Relaxed structures: In0.5Al0.1875Ga0.3125As/In0.1875Al0.75Ga0.0625As0.8125Sb0.1875 on InP(001)

Each layer is strained to the substrate's lattice, and an alloy is one quasirandom cell.

A superlattice of the two layers (Al21As43Ga8In19Sb5), relaxed in r2SCAN:
96
Lattice="8.3226 0 0 0 8.3226 0 0 0 34.8753" pbc="T T T"
Ga 4.156 4.195 0.684
In 8.294 8.208 0.726
In 4.19 8.301 0.688
In 0.012 4.257 0.773
As 2.215 4.189 2.157
As 6.114 4.272 2.187
As 2.091 8.309 2.225
As 6.23 8.212 2.319
In 2.122 2.112 3.723
In 6.21 2.122 3.704
Al 6.189 6.202 3.71
In 2.144 6.224 3.769
As 8.208 6.132 5.106
As 8.321 2.186 5.224
As 4.172 2.075 5.338
As 4.29 6.244 5.263
Ga 4.194 4.183 6.637
Ga 8.284 4.195 6.606
In 8.285 8.287 6.616
Ga 4.203 8.299 6.653
As 2.071 4.268 7.919
As 6.247 4.167 8.03
As 2.181 8.22 8.029
As 6.144 0.007 8.14
In 2.105 2.119 9.428
Ga 6.211 2.122 9.431
Al 2.109 6.208 9.414
Al 6.219 6.217 9.422
As 8.321 6.247 10.7
As 8.208 2.076 10.824
As 4.168 6.13 10.791
As 4.271 2.189 10.916
Ga 4.213 4.203 12.313
In 8.266 4.2 12.325
In 4.194 8.282 12.301
In 8.273 8.283 12.345
As 2.187 4.162 13.672
As 2.092 0.008 13.819
As 6.127 4.278 13.858
As 6.21 8.209 13.95
In 2.143 2.142 15.307
In 6.178 2.104 15.345
In 2.118 6.19 15.295
Al 6.184 6.222 15.366
As 8.236 6.194 16.703
As 0.016 2.125 16.788
As 4.225 6.212 16.867
As 4.141 2.113 16.995
In 0.082 8.3 18.244
Al 4.081 8.285 18.207
Al 4.174 4.205 18.328
In 8.299 4.183 18.369
As 2.195 4.204 19.774
As 2.212 8.282 19.773
Sb 6.131 8.306 19.799
As 6.116 4.2 19.85
Ga 2.212 2.095 21.078
Al 6.082 2.176 21.219
Al 2.138 6.23 21.188
Al 6.199 6.172 21.317
Sb 0.036 2.019 22.52
As 0.045 6.285 22.533
As 4.106 2.111 22.666
As 4.123 6.207 22.672
Al 0.121 8.212 24.038
Al 4.06 8.316 23.973
Al 4.129 4.164 24.079
In 0.02 4.231 24.155
As 2.116 8.302 25.485
Sb 6.225 8.311 25.463
As 2.206 4.169 25.575
As 6.111 4.171 25.559
Al 2.121 2.077 26.861
Al 2.131 6.237 26.882
Al 6.193 2.157 26.96
Al 6.178 6.165 26.981
As 0.029 2.107 28.156
As 0.028 6.215 28.167
As 4.119 2.093 28.346
As 4.114 6.228 28.351
In 0.097 0.007 29.709
Al 4.125 4.172 29.74
Al 4.071 8.313 29.672
In 0.043 4.154 29.775
As 6.128 4.188 31.174
Sb 6.134 8.313 31.247
As 2.206 4.168 31.254
As 2.218 8.312 31.261
Ga 2.232 2.093 32.603
Al 6.098 2.22 32.616
Al 2.142 6.224 32.632
Al 6.21 6.119 32.689
As 0.025 6.209 33.919
Sb 0.006 2.093 33.973
As 4.176 2.188 34.12
As 4.161 6.141 34.065
